Relaxed structures from a DFT study of the asymmetric 48.9° grain boundary (1 -4 0)/(-10 -2 7) (Σ51) in L12 Al3Li

They can include metastable forms and reference structures, such as a clean host or a free molecule. Learned potentials proposed many of the starting structures, and made any amorphous part.

A form of the boundary (276 Al and 92 Li atoms), relaxed in r2SCAN:
368
Lattice="12.0028 0 0.0025 0 16.4963 0.0007 1.1731 -1.181 30.6911" pbc="T T T"
Al 6.001 0 0
Al 0 8.248 0
Al 4.015 8.257 0.007
Al 1.989 16.488 0.01
Li 3.977 1.933 0.486
Li 8.023 1.945 0.474
Li 12.006 1.943 0.491
Al 2.004 10.183 0.491
Al 5.998 10.184 0.472
Al 9.987 10.181 0.469
Al 1.998 3.881 0.982
Al 5.997 3.867 0.95
Al 10.014 3.88 0.974
Al 4.004 12.119 0.973
Al 7.994 12.122 0.961
Al 11.995 12.118 0.961
Li 3.997 5.835 1.467
Li 8.011 5.825 1.458
Li 12.008 5.82 1.451
Al 1.997 14.068 1.476
Al 6.006 14.072 1.452
Al 9.988 14.082 1.459
Al 10 7.757 1.925
Al 4.001 16.008 1.941
Al 7.999 16.025 1.931
Al 2.016 7.776 1.953
Al 5.997 7.767 1.953
Al 11.981 16.01 1.962
Al 5.998 1.449 2.407
Li 7.972 9.692 2.423
Li 11.985 9.682 2.4
Al 1.976 1.453 2.477
Al 10.021 1.475 2.483
Li 4.023 9.706 2.458
Al 3.983 3.382 2.916
Al 8.011 3.388 2.892
Al 12.02 3.394 2.922
Al 2.023 11.61 2.893
Al 6.005 11.625 2.911
Al 9.964 11.631 2.901
Al 5.991 5.319 3.341
Li 11.981 13.542 3.317
Al 2.014 5.346 3.397
Al 10.029 5.326 3.392
Li 4.025 13.57 3.368
Li 7.984 13.58 3.365
Al 3.95 7.308 3.935
Al 8.024 7.281 3.891
Al 12.027 7.28 3.859
Al 2 15.511 3.903
Al 6.028 15.537 3.88
Al 9.921 15.541 3.92
Li 3.919 0.946 4.371
Li 8.034 1.003 4.404
Al 2.048 9.247 4.404
Al 9.942 9.215 4.353
Al 5.994 9.25 4.445
Li 11.995 1.014 4.477
Al 5.991 2.886 4.766
Al 12.006 11.131 4.756
Al 2.009 2.922 4.934
Al 10.035 2.954 4.929
Al 7.999 11.113 4.898
Al 4.005 11.176 4.931
Li 8.026 4.869 5.213
Li 12.096 4.871 5.244
Li 3.919 4.901 5.315
Al 2.035 13.125 5.262
Al 6.056 13.134 5.278
Al 9.919 13.094 5.3
Al 5.984 6.779 5.602
Al 11.928 14.962 5.597
Al 10.081 6.784 5.745
Al 4.028 14.947 5.814
Al 1.996 6.875 5.949
Al 7.981 15.109 5.886
Al 5.881 0.562 6.147
Al 11.967 8.785 6.163
Li 1.92 0.301 6.638
Li 7.924 8.571 6.556
Li 4.112 8.748 6.738
Al 10.054 10.69 6.741
Li 10.096 0.584 6.83
Al 4.037 2.549 6.754
Al 8.017 2.614 6.806
Al 2.022 10.833 6.81
Al 5.991 10.868 6.905
Al 12.008 2.68 6.979
Al 6.011 4.381 6.978
Al 12.002 12.636 7.042
Li 8.013 12.721 7.349
Al 1.909 4.543 7.43
Al 11.109 5.262 7.699
Al 5.22 13.485 7.769
Al 2.476 13.76 7.986
Li 8.286 5.378 8.135
Al 7.483 0.253 8.163
Al 5.92 6.965 8.164
Al 12.1 15.133 8.17
Al 1.453 8.547 8.284
Li 4.551 -0.074 8.525
Al 3.268 6.627 8.647
Li 10.549 8.158 8.636
Al 2.317 2.079 8.681
Al 8.413 10.238 8.74
Li 9.376 14.869 8.678
Al 9.943 3.127 8.829
Al 3.919 11.406 8.799
Al 5.873 9.531 9.323
Li 11.871 1.226 9.371
Al 5.214 4.691 9.403
Al 7.238 2.789 9.498
Li 1.222 11.085 9.528
Al 11.175 12.934 9.485
Al 0.687 6.223 9.577
Al 6.75 14.472 9.606
Al 7.954 7.699 9.795
Al 2.016 15.966 9.804
Al 8.593 12.522 10.134
Al 9.261 0.827 10.159
Li 2.592 4.322 10.154
Al 3.286 9.093 10.202
Al 9.996 5.699 10.255
Li 3.985 13.973 10.313
Al 4.551 2.297 10.452
Al 10.55 10.536 10.547
Al 11.293 15.415 10.728
Al 11.926 3.763 10.805
Li 5.249 7.165 10.76
Al 5.92 12.006 10.755
Li 6.579 0.419 10.896
Al 0.579 8.667 10.918
Al 7.294 5.223 11.079
Al 1.292 13.502 11.123
Al 1.901 1.863 11.339
Li 7.887 10.082 11.366
Al 2.602 6.72 11.505
Al 8.623 14.942 11.535
Li 9.246 3.276 11.566
Al 3.253 11.542 11.584
Al 3.94 -0.082 11.735
Al 9.943 8.12 11.744
Al 4.6 4.735 12.028
Al 11.258 1.356 12.136
Al 5.247 9.615 12.132
Li 10.584 13 12.081
Li 11.936 6.217 12.268
Al 5.937 14.466 12.253
Al 6.591 2.808 12.403
Al 0.598 11.066 12.42
Al 7.28 7.646 12.558
Li 1.284 15.922 12.591
Al 1.9 4.279 12.804
Al 7.907 12.515 12.786
Al 8.585 0.873 12.892
Li 2.581 9.131 12.928
Al 9.27 5.709 13.04
Al 3.272 13.967 13.068
Li 3.912 2.322 13.24
Al 9.927 10.567 13.246
Al 4.594 7.186 13.446
Al 11.246 3.785 13.549
Al 10.602 15.429 13.461
Li 5.262 12.042 13.555
Al 5.924 0.388 13.696
Al 11.931 8.637 13.712
Li 6.611 5.244 13.882
Al 0.614 13.487 13.875
Al 1.239 1.842 14.074
Al 7.257 10.083 14.062
Al 1.922 6.698 14.234
Li 7.912 14.933 14.238
Al 8.59 3.295 14.356
Al 2.606 11.544 14.364
Al 3.259 -0.108 14.508
Li 9.258 8.131 14.506
Al 3.919 4.76 14.72
Al 9.918 12.989 14.726
Li 10.585 1.364 14.874
Al 4.595 9.609 14.875
Al 11.255 6.201 15.01
Al 5.253 14.452 15.027
Al 5.932 2.812 15.145
Li 11.946 11.055 15.171
Al 0.59 -0.59 15.345
Al 6.591 7.658 15.345
Li 1.237 4.261 15.52
Al 7.251 12.504 15.546
Al 7.929 0.865 15.663
Al 1.927 9.116 15.681
Al 8.587 5.707 15.816
Li 2.597 13.953 15.817
Al 3.264 2.327 15.965
Al 9.264 10.556 15.971
Li 3.924 7.185 16.184
Al 9.924 15.424 16.183
Al 10.576 3.773 16.326
Al 4.592 12.021 16.335
Li 5.27 0.383 16.453
Al 11.261 8.618 16.456
Al 5.925 5.234 16.629
Al 11.943 13.475 16.617
Al 12.568 1.829 16.816
Li 6.571 10.073 16.809
Al 1.251 6.68 16.979
Al 7.259 14.929 16.995
Li 7.92 3.275 17.136
Al 1.936 11.532 17.141
Al 2.58 -0.113 17.23
Al 8.589 8.13 17.245
Al 3.255 4.75 17.444
Li 9.27 12.994 17.451
Al 9.91 1.35 17.623
Al 3.912 9.607 17.651
Li 10.601 6.185 17.763
Al 4.598 14.443 17.799
Al 5.276 2.802 17.905
Al 11.282 11.037 17.887
Li 11.898 -0.606 18.099
Al 5.903 7.67 18.133
Al 12.584 4.25 18.271
Al 6.591 12.508 18.288
Al 7.245 0.85 18.438
Li 1.246 9.1 18.423
Li 2.599 2.316 18.61
Al 7.935 5.702 18.559
Al 1.925 13.96 18.555
Al 8.583 10.581 18.663
Al 3.239 7.197 18.947
Al 9.243 15.399 18.956
Al 9.929 3.775 19.107
Li 3.936 12.04 19.124
Al 4.559 0.375 19.156
Al 10.58 8.596 19.186
Li 5.296 5.235 19.325
Al 11.281 13.453 19.352
Al 11.89 1.814 19.568
Al 5.889 10.094 19.611
Al 12.603 6.649 19.773
Li 6.604 14.897 19.795
Al 7.263 3.311 19.936
Li 7.934 8.151 19.931
Al 1.256 11.553 19.886
Al 1.889 -0.099 19.963
Al 2.632 4.781 20.144
Al 8.631 13.019 20.239
Li 9.198 1.344 20.378
Al 3.187 9.618 20.436
Al 9.896 6.223 20.489
Li 10.59 10.994 20.537
Al 3.921 14.489 20.532
Al 4.589 2.794 20.557
Al 11.166 -0.649 20.887
Al 5.228 7.618 20.896
Al 6.432 0.845 21.085
Al 12.495 9.094 21.114
Al 2.007 2.383 21.206
Li 11.96 4.231 21.163
Al 5.945 12.527 21.193
Al 7.968 10.626 21.288
Li 1.311 14.091 21.32
Al 7.309 5.786 21.368
Al 9.263 3.911 21.891
Al 3.24 12.19 21.862
Li 3.807 0.447 22.013
Al 4.769 5.079 21.951
Al 9.914 8.69 22.044
Al 10.865 13.238 22.01
Li 2.633 7.158 22.054
Li 8.632 15.39 22.165
Al 11.729 6.77 22.406
Al 1.082 0.183 22.521
Al 7.262 8.351 22.527
Al 5.7 15.064 22.528
Li 4.896 9.939 22.556
Al 10.706 1.557 22.705
Al 7.963 1.831 22.922
Al 2.073 10.054 22.992
Li 5.169 2.596 23.342
Al 11.274 10.774 23.261
Al 1.18 2.68 23.649
Al 7.171 10.936 23.713
Al 1.174 12.637 23.712
Al 7.191 4.448 23.786
Al 11.16 4.483 23.881
Al 3.129 4.626 23.95
Al 5.165 12.703 23.885
Al 9.145 12.767 23.937
Li 3.086 14.733 23.861
Li 9.071 6.569 23.953
Li 5.258 6.745 24.135
Li 11.262 15.015 24.053
Al 1.215 6.532 24.528
Al 7.301 14.755 24.543
Al 11.186 8.441 24.742
Al 5.201 0.208 24.805
Al 9.155 0.369 24.876
Al 3.101 8.533 24.946
Al 1.255 0.355 25.094
Al 7.198 8.537 25.088
Al 3.264 2.222 25.391
Al 7.126 2.182 25.413
Al 11.147 2.192 25.429
Li 1.086 10.445 25.447
Li 9.263 10.415 25.376
Li 5.156 10.448 25.478
Al 9.177 4.141 25.76
Al 5.183 4.203 25.793
Al 3.148 12.362 25.762
Al 11.173 12.395 25.757
Al 1.177 4.185 25.935
Al 7.192 12.431 25.925
Al 7.188 6.066 26.246
Li 1.187 14.302 26.214
Al 3.241 6.102 26.338
Al 11.134 6.07 26.287
Li 5.148 14.313 26.287
Li 9.263 14.371 26.32
Al 3.262 -0.224 26.771
Al 7.154 -0.22 26.811
Al 11.182 -0.195 26.788
Al 1.155 8.036 26.832
Al 5.158 8.035 26.8
Al 9.233 8.009 26.756
Li 5.198 1.736 27.326
Li 9.157 1.746 27.323
Al 3.153 9.99 27.299
Al 7.192 9.997 27.349
Al 11.168 9.971 27.294
Li 1.202 1.774 27.374
Al 3.219 3.685 27.79
Al 7.177 3.691 27.78
Al 11.159 3.707 27.798
Al 1.162 11.922 27.769
Al 5.171 11.929 27.799
Al 9.199 11.935 27.775
Li 9.159 5.611 28.233
Al 3.161 13.842 28.208
Al 11.207 13.863 28.213
Li 1.197 5.634 28.291
Li 5.21 5.625 28.268
Al 7.184 13.868 28.284
Al 1.201 -0.694 28.729
Al 9.182 -0.691 28.75
Al 11.167 7.541 28.738
Al 7.185 7.55 28.738
Al 5.183 -0.709 28.76
Al 3.182 7.56 28.766
Al 3.194 1.235 29.232
Al 7.177 1.245 29.239
Al 11.186 1.249 29.215
Li 1.175 9.496 29.24
Li 5.172 9.492 29.233
Li 9.186 9.481 29.223
Al 1.188 3.199 29.73
Al 5.189 3.195 29.73
Al 9.178 3.197 29.718
Al 3.168 11.437 29.717
Al 7.185 11.45 29.74
Al 11.184 11.436 29.709
Al 3.195 5.135 30.222
Al 7.184 5.132 30.219
Al 11.178 5.133 30.2
Li 1.176 13.374 30.2
Li 5.159 13.371 30.217
Li 9.205 13.383 30.205
Al 11.193 -1.172 30.681
Al 9.167 7.06 30.684

A form of the boundary (276 Al and 92 Li atoms), relaxed in r2SCAN:
368
Lattice="12.0028 0 -0.0114 0 16.4963 0.0048 1.0189 -1.1123 30.6347" pbc="T T T"
Al 6.001 0 0
Al 9.985 0.009 0.002
Al 0 8.248 0
Al 7.988 8.243 0.003
Al 3.986 8.262 -0.001
Li 3.977 1.939 0.473
Li 8.014 1.94 0.486
Li 11.998 1.941 0.49
Al 2.009 10.177 0.483
Al 6.008 10.182 0.477
Al 9.996 10.18 0.484
Al 5.993 3.871 0.949
Al 1.988 3.879 0.969
Al 10.005 3.875 0.975
Al 4.008 12.115 0.965
Al 8 12.121 0.975
Al 12.006 12.118 0.96
Li 12 5.816 1.444
Li 3.989 5.835 1.458
Li 7.999 5.831 1.456
Al 2.007 14.072 1.453
Al 6.013 14.069 1.452
Al 9.998 14.082 1.467
Al 2.018 7.767 1.939
Al 5.994 7.771 1.95
Al 9.997 7.765 1.941
Al 4.01 16.013 1.927
Al 8.011 16.02 1.948
Al 11.987 16.012 1.965
Al 5.99 1.45 2.409
Li 7.987 9.695 2.443
Li 11.982 9.686 2.409
Al 1.97 1.465 2.462
Al 10.016 1.469 2.485
Li 4.028 9.707 2.453
Al 3.974 3.389 2.902
Al 7.993 3.384 2.891
Al 12.009 3.388 2.92
Al 2.02 11.603 2.887
Al 6.026 11.612 2.918
Al 9.974 11.653 2.937
Al 5.984 5.32 3.338
Li 12.005 13.541 3.309
Li 4.037 13.56 3.326
Al 2.002 5.34 3.39
Al 10.013 5.324 3.375
Li 8.009 13.593 3.374
Al 12.02 7.252 3.826
Al 3.944 7.309 3.929
Al 8.021 7.278 3.899
Al 2.029 15.536 3.856
Al 6.028 15.534 3.876
Al 9.93 15.544 3.959
Li 3.929 0.973 4.345
Li 8.026 1.013 4.413
Al 9.945 9.228 4.408
Al 2.067 9.255 4.379
Al 6.005 9.255 4.448
Li 11.979 1.021 4.487
Al 5.968 2.898 4.765
Al 11.981 11.137 4.781
Al 1.991 2.914 4.944
Al 10.013 2.926 4.94
Al 4.016 11.185 4.919
Al 8.028 11.124 4.953
Li 12.066 4.846 5.24
Li 8.017 4.854 5.213
Al 2.065 13.128 5.192
Al 6.068 13.124 5.23
Li 3.897 4.896 5.309
Al 9.928 13.121 5.367
Al 12.021 15.03 5.548
Al 5.977 6.78 5.603
Al 10.07 6.777 5.732
Al 4.081 14.94 5.766
Al 1.99 6.869 5.933
Al 7.982 15.152 5.942
Al 5.854 0.579 6.139
Al 11.988 8.745 6.09
Li 7.941 8.553 6.538
Li 2.011 0.309 6.608
Li 4.064 8.759 6.708
Al 4.011 2.553 6.773
Al 7.977 2.632 6.803
Al 1.97 10.841 6.772
Al 9.987 0.648 6.903
Al 6.009 10.839 6.912
Al 11.96 2.624 6.971
Al 5.972 4.387 6.989
Li 10.258 10.77 7.044
Al 12.058 12.791 6.967
Al 7.941 12.78 7.34
Al 1.841 4.554 7.428
Al 11.045 5.217 7.677
Al 5.154 13.413 7.719
Li 2.351 13.82 7.991
Li 8.239 5.448 8.085
Al 11.878 15.396 8.097
Al 7.423 0.336 8.184
Al 5.838 6.981 8.158
Al 1.353 8.562 8.273
Li 4.465 -0.06 8.514
Al 3.181 6.651 8.634
Li 10.443 8.109 8.626
Al 2.22 2.113 8.657
Al 8.221 10.273 8.682
Li 9.274 14.942 8.656
Al 9.833 3.148 8.821
Al 3.863 11.372 8.757
Li 11.746 1.315 9.408
Al 5.097 4.717 9.385
Al 5.76 9.527 9.351
Al 11.151 13.033 9.396
Al 7.135 2.838 9.5
Li 1.14 11.123 9.485
Al 6.666 14.497 9.54
Al 0.596 6.234 9.56
Al 7.846 7.705 9.798
Al 1.853 16.024 9.799
Li 2.497 4.342 10.148
Al 8.53 12.569 10.056
Al 9.167 0.881 10.198
Al 9.899 5.715 10.238
Al 3.181 9.111 10.195
Li 3.903 13.999 10.265
Al 4.46 2.325 10.438
Al 10.441 10.574 10.398
Al 5.851 12.029 10.716
Al 11.185 15.469 10.722
Al 11.827 3.795 10.796
Li 5.139 7.185 10.754
Li 6.481 0.446 10.887
Al 0.469 8.7 10.886
Al 7.185 5.253 11.065
Al 1.204 13.556 11.095
Al 1.804 1.884 11.314
Li 7.789 10.12 11.337
Al 2.499 6.745 11.492
Al 3.162 11.578 11.531
Al 8.521 14.978 11.501
Li 9.145 3.324 11.572
Al 3.84 -0.056 11.707
Al 9.844 8.172 11.701
Al 4.5 4.765 12.015
Li 10.493 13.036 12.006
Al 11.153 1.402 12.15
Al 5.144 9.641 12.116
Li 11.833 6.251 12.246
Al 5.838 14.502 12.216
Al 6.496 2.844 12.387
Al 0.497 11.102 12.359
Al 7.175 7.677 12.546
Li 1.179 15.962 12.575
Al 1.806 4.317 12.794
Al 7.81 12.553 12.753
Al 8.479 0.912 12.895
Li 2.481 9.168 12.899
Al 9.169 5.756 13.019
Al 3.178 14.003 13.03
Li 3.817 2.358 13.218
Al 9.833 10.61 13.18
Al 4.491 7.216 13.435
Al 10.495 15.467 13.434
Al 11.151 3.822 13.545
Li 5.165 12.072 13.513
Al 5.826 0.426 13.676
Al 11.832 8.675 13.674
Al 0.513 13.521 13.834
Li 6.512 5.275 13.865
Al 7.161 10.118 14.028
Al 1.145 1.877 14.055
Al 1.823 6.73 14.218
Li 7.818 14.973 14.211
Al 2.505 11.579 14.319
Al 8.488 3.334 14.35
Al 3.161 -0.07 14.477
Li 9.164 8.178 14.468
Al 3.817 4.793 14.71
Al 9.827 13.031 14.685
Al 4.498 9.642 14.845
Li 10.487 1.402 14.873
Al 11.161 6.239 14.989
Al 5.166 14.485 14.983
Al 5.833 2.852 15.137
Li 11.846 11.096 15.12
Al 12.498 -0.552 15.307
Al 6.496 7.696 15.318
Li 1.147 4.297 15.516
Al 7.16 12.541 15.499
Al 1.831 9.154 15.647
Al 7.827 0.907 15.653
Al 8.495 5.75 15.791
Li 2.505 13.991 15.763
Al 9.175 10.6 15.926
Al 3.166 2.361 15.951
Li 3.829 7.215 16.168
Al 9.831 15.462 16.159
Al 10.488 3.813 16.317
Al 4.505 12.059 16.286
Li 5.175 0.42 16.425
Al 11.17 8.663 16.418
Al 5.831 5.275 16.608
Al 11.848 13.515 16.581
Al 12.48 1.872 16.802
Li 6.481 10.118 16.771
Al 1.16 6.718 16.962
Al 7.167 14.967 16.96
Li 7.828 3.321 17.123
Al 1.841 11.571 17.091
Al 2.498 -0.074 17.201
Al 8.501 8.177 17.201
Li 9.176 13.035 17.418
Al 3.159 4.782 17.456
Al 9.814 1.389 17.606
Al 3.823 9.636 17.617
Li 10.512 6.225 17.737
Al 4.513 14.481 17.741
Al 11.186 11.076 17.842
Al 5.183 2.84 17.883
Li 11.813 -0.57 18.06
Al 5.817 7.716 18.09
Al 6.496 12.549 18.249
Al 12.495 4.29 18.277
Al 7.155 0.891 18.42
Li 1.159 9.142 18.39
Al 7.849 5.751 18.52
Al 1.839 13.991 18.486
Li 2.499 2.356 18.63
Al 8.493 10.628 18.621
Al 3.148 7.221 18.935
Al 9.153 15.449 18.929
Al 4.472 0.415 19.135
Al 9.83 3.815 19.105
Al 10.493 8.648 19.144
Li 3.847 12.069 19.064
Li 5.204 5.273 19.299
Al 11.188 13.509 19.322
Al 11.789 1.836 19.541
Al 5.807 10.14 19.571
Li 6.512 14.947 19.749
Al 12.523 6.692 19.75
Al 1.165 11.598 19.84
Al 1.808 -0.076 19.914
Al 7.141 3.364 19.92
Li 7.854 8.207 19.882
Al 2.551 4.819 20.238
Al 8.533 13.068 20.198
Li 9.09 1.393 20.371
Al 9.812 6.282 20.441
Al 3.094 9.677 20.398
Al 3.825 14.512 20.438
Li 10.496 11.05 20.488
Al 4.463 2.824 20.58
Al 11.14 -0.631 20.837
Al 5.146 7.688 20.838
Al 6.326 0.895 21.096
Al 12.397 9.159 21.076
Al 5.857 12.555 21.136
Al 1.842 2.36 21.24
Li 11.853 4.27 21.151
Li 1.247 14.078 21.228
Al 7.232 5.866 21.285
Al 7.896 10.676 21.251
Al 3.16 12.245 21.815
Al 9.13 4.021 21.879
Li 3.718 0.451 21.98
Al 4.771 5.119 21.954
Li 2.55 7.284 22.01
Al 9.812 8.742 22.002
Al 10.773 13.28 21.979
Li 8.528 15.453 22.122
Al 11.639 6.831 22.363
Al 1.115 -0.004 22.539
Al 7.155 8.412 22.478
Al 5.569 15.057 22.452
Li 10.641 1.572 22.645
Li 4.754 9.945 22.551
Al 7.838 1.98 22.917
Al 1.948 10.175 22.959
Al 11.151 10.839 23.208
Al 5.052 2.613 23.296
Li 2.735 4.622 23.592
Al 7.021 11.005 23.646
Al 0.935 2.602 23.669
Al 6.984 4.554 23.724
Al 1.032 12.769 23.665
Al 3.005 14.745 23.733
Al 5.016 12.761 23.833
Al 11.023 4.552 23.864
Li 8.928 6.634 23.928
Al 8.982 12.84 23.863
Li 10.981 15.083 24.028
Li 5.051 6.84 24.098
Al 1.005 6.648 24.546
Al 7.139 14.814 24.497
Al 5.011 0.241 24.694
Al 11.003 8.524 24.703
Al 8.912 0.453 24.869
Al 2.922 8.616 24.904
Al 7.015 8.613 25.033
Al 0.971 0.362 25.088
Al 3.064 2.272 25.269
Li 9.096 10.497 25.327
Al 6.925 2.269 25.406
Al 10.927 2.265 25.444
Li 0.926 10.547 25.396
Li 4.975 10.539 25.423
Al 8.977 4.208 25.717
Al 4.965 4.269 25.683
Al 2.98 12.467 25.696
Al 11.002 12.478 25.692
Al 1.012 4.256 25.855
Al 7.025 12.494 25.871
Li 1.013 14.371 26.149
Al 6.988 6.137 26.188
Al 3.048 6.165 26.228
Li 4.967 14.38 26.222
Al 10.926 6.138 26.257
Li 9.063 14.42 26.291
Al 3.063 -0.152 26.677
Al 4.972 8.115 26.737
Al 9.049 8.084 26.707
Al 6.964 -0.141 26.76
Al 10.963 -0.143 26.78
Al 0.972 8.141 26.81
Al 10.99 10.053 27.246
Li 4.983 1.8 27.262
Li 8.955 1.833 27.31
Li 0.988 1.852 27.327
Al 2.979 10.069 27.261
Al 7.008 10.073 27.298
Al 3.018 3.739 27.699
Al 6.966 3.78 27.718
Al 10.972 3.79 27.749
Al 0.984 12.005 27.716
Al 5 12.009 27.745
Al 9.019 12.003 27.734
Li 1.01 5.707 28.227
Li 5.006 5.698 28.193
Li 8.964 5.686 28.183
Al 2.977 13.924 28.151
Al 7.003 13.943 28.227
Al 11.023 13.928 28.174
Al 1.005 -0.62 28.671
Al 4.981 -0.628 28.688
Al 8.983 -0.62 28.709
Al 2.996 7.628 28.695
Al 6.999 7.622 28.686
Al 10.975 7.625 28.697
Al 2.995 1.311 29.169
Al 6.979 1.324 29.184
Al 10.986 1.321 29.182
Li 0.992 9.577 29.192
Li 4.994 9.561 29.18
Li 9.004 9.558 29.178
Al 0.987 3.274 29.675
Al 4.993 3.272 29.661
Al 8.984 3.278 29.671
Al 2.987 11.518 29.661
Al 7 11.522 29.686
Al 11.005 11.514 29.667
Li 4.978 13.453 30.15
Li 12.997 13.452 30.135
Al 2.997 5.213 30.152
Al 6.984 5.211 30.159
Al 10.984 5.216 30.153
Li 9.016 13.454 30.163
Al 3.008 -1.112 30.629
